Relaxed structures: Fm-3m MgS(100) on P42/ncm AuI(001)

5 cells of MgS(100) on 4 of AuI(001), with [031] along [100]; the film is strained by +4.5% and +4.5% in the plane and −2.2% along its normal. The learned potential PET-MAD placed the film on the substrate, for up to three pairs of terminations. DFT then relaxed up to 6 Å on each side of the interface, with the rest of the substrate held and the rest of the film rigid, and the same atoms of each slab alone.

The interface (24 Au, 24 I, 35 Mg and 35 S atoms), relaxed in r2SCAN+rVV10:
118
Lattice="8.5554 0 0 0 8.5554 0 0 0 50.4" pbc="T T F"
I 0 2.143 6.672
I 4.278 2.143 6.672
I 0 6.42 6.672
I 4.278 6.42 6.672
Au 1.066 1.072 8.836
Au 5.344 1.072 8.836
Au 3.212 3.21 8.838
Au 7.49 3.21 8.838
Au 1.066 5.349 8.836
Au 5.344 5.349 8.836
Au 3.212 7.488 8.838
Au 7.49 7.488 8.838
I 2.139 0 10.998
I 6.417 0 10.998
I 2.139 4.278 10.998
I 6.417 4.278 10.998
I 0 2.139 13.705
I 4.278 2.139 13.705
I 0 6.417 13.705
I 4.278 6.417 13.705
Au 3.208 1.069 15.851
Au 7.486 1.069 15.851
Au 1.069 3.208 15.851
Au 5.347 3.208 15.851
Au 3.208 5.347 15.851
Au 7.486 5.347 15.851
Au 1.069 7.486 15.851
Au 5.347 7.486 15.851
I 2.139 0 17.997
I 6.417 0 17.997
I 2.139 4.278 17.997
I 6.417 4.278 17.997
I 8.537 2.168 20.737
I 4.31 6.369 20.706
I 8.536 6.444 20.689
I 4.31 2.088 20.758
Au 1.086 1.029 22.827
Au 3.196 3.241 22.834
Au 1.071 5.348 22.813
Au 3.215 7.473 22.821
Au 5.38 1.023 22.911
Au 7.473 3.214 22.902
Au 5.363 5.348 22.893
Au 7.49 7.448 22.886
I 2.214 0.031 24.983
I 2.07 4.26 24.985
I 6.517 0.006 25.068
I 6.337 4.21 25.064
S 3.103 0.323 28.421
S 6.516 2.03 28.397
S 1.378 3.723 28.423
S 4.789 5.449 28.385
S 8.24 7.158 28.379
Mg 7.385 4.606 28.542
Mg 5.648 8.001 28.541
Mg 0.513 1.175 28.564
Mg 3.963 2.88 28.565
Mg 2.241 6.309 28.556
Mg 3.097 0.314 30.973
S 0.525 1.166 31.021
Mg 6.517 2.026 30.963
S 3.953 2.883 31.022
Mg 1.382 3.736 30.974
S 7.368 4.596 31.011
Mg 4.805 5.449 30.959
S 2.238 6.303 31.018
Mg 8.227 7.158 30.957
S 5.666 8.011 31.01
S 3.094 0.314 33.537
Mg 0.528 1.17 33.537
S 6.517 2.025 33.537
Mg 3.95 2.881 33.537
S 1.383 3.736 33.537
Mg 7.372 4.592 33.537
S 4.806 5.447 33.537
Mg 2.239 6.303 33.537
S 8.228 7.159 33.537
Mg 5.661 8.014 33.537
Mg 3.094 0.314 36.069
S 0.528 1.17 36.069
Mg 6.517 2.025 36.069
S 3.95 2.881 36.069
Mg 1.383 3.736 36.069
S 7.372 4.592 36.069
Mg 4.806 5.447 36.069
S 2.239 6.303 36.069
Mg 8.228 7.159 36.069
S 5.661 8.014 36.069
S 3.094 0.314 38.602
Mg 0.528 1.17 38.602
S 6.517 2.025 38.602
Mg 3.95 2.881 38.602
S 1.383 3.736 38.602
Mg 7.372 4.592 38.602
S 4.806 5.447 38.602
Mg 2.239 6.303 38.602
S 8.228 7.159 38.602
Mg 5.661 8.014 38.602
S 0.526 1.165 41.11
S 3.948 2.877 41.11
S 7.371 4.588 41.11
S 2.237 6.299 41.11
S 5.66 8.01 41.11
Mg 3.101 0.316 41.175
Mg 6.523 2.027 41.175
Mg 1.39 3.739 41.175
Mg 4.812 5.449 41.175
Mg 8.234 7.161 41.175
Mg 0.53 1.172 43.565
Mg 3.952 2.884 43.565
Mg 7.374 4.595 43.565
Mg 2.241 6.306 43.565
Mg 5.663 8.017 43.565
S 3.095 0.311 43.737
S 6.517 2.022 43.737
S 1.384 3.733 43.737
S 4.806 5.444 43.737
S 8.228 7.155 43.737

The strained slab of Fm-3m MgS(100) alone (35 Mg and 35 S atoms), relaxed in r2SCAN+rVV10:
70
Lattice="8.5554 0 0 0 8.5554 0 0 0 28.8" pbc="T T F"
S 3.095 0.311 6.732
S 6.517 2.023 6.732
S 1.384 3.734 6.732
S 4.806 5.445 6.732
S 8.228 7.156 6.732
Mg 0.528 1.171 6.905
Mg 3.95 2.882 6.905
Mg 7.372 4.593 6.905
Mg 2.239 6.304 6.905
Mg 5.661 8.015 6.905
Mg 3.096 0.314 9.294
Mg 6.518 2.025 9.294
Mg 1.385 3.736 9.294
Mg 4.807 5.447 9.294
Mg 8.229 7.158 9.294
S 0.528 1.167 9.359
S 3.95 2.878 9.359
S 7.372 4.59 9.359
S 2.239 6.301 9.359
S 5.662 8.012 9.359
S 3.095 0.316 11.868
Mg 0.529 1.171 11.868
S 6.517 2.026 11.868
Mg 3.951 2.882 11.868
S 1.384 3.738 11.868
Mg 7.373 4.593 11.868
S 4.806 5.449 11.868
Mg 2.24 6.304 11.868
S 8.229 7.16 11.868
Mg 5.662 8.015 11.868
Mg 3.095 0.316 14.4
S 0.529 1.171 14.4
Mg 6.517 2.026 14.4
S 3.951 2.882 14.4
Mg 1.384 3.738 14.4
S 7.373 4.593 14.4
Mg 4.806 5.449 14.4
S 2.24 6.304 14.4
Mg 8.229 7.16 14.4
S 5.662 8.015 14.4
S 3.095 0.316 16.932
Mg 0.529 1.171 16.932
S 6.517 2.026 16.932
Mg 3.951 2.882 16.932
S 1.384 3.738 16.932
Mg 7.373 4.593 16.932
S 4.806 5.449 16.932
Mg 2.24 6.304 16.932
S 8.229 7.16 16.932
Mg 5.662 8.015 16.932
S 0.527 1.167 19.441
S 3.949 2.878 19.441
S 7.371 4.589 19.441
S 2.238 6.3 19.441
S 5.66 8.011 19.441
Mg 3.102 0.318 19.506
Mg 6.524 2.029 19.506
Mg 1.39 3.74 19.506
Mg 4.813 5.451 19.506
Mg 8.235 7.162 19.506
Mg 0.531 1.174 21.895
Mg 3.953 2.885 21.895
Mg 7.375 4.596 21.895
Mg 2.242 6.307 21.895
Mg 5.664 8.018 21.895
S 3.095 0.312 22.068
S 6.518 2.023 22.068
S 1.384 3.734 22.068
S 4.807 5.445 22.068
S 8.229 7.156 22.068
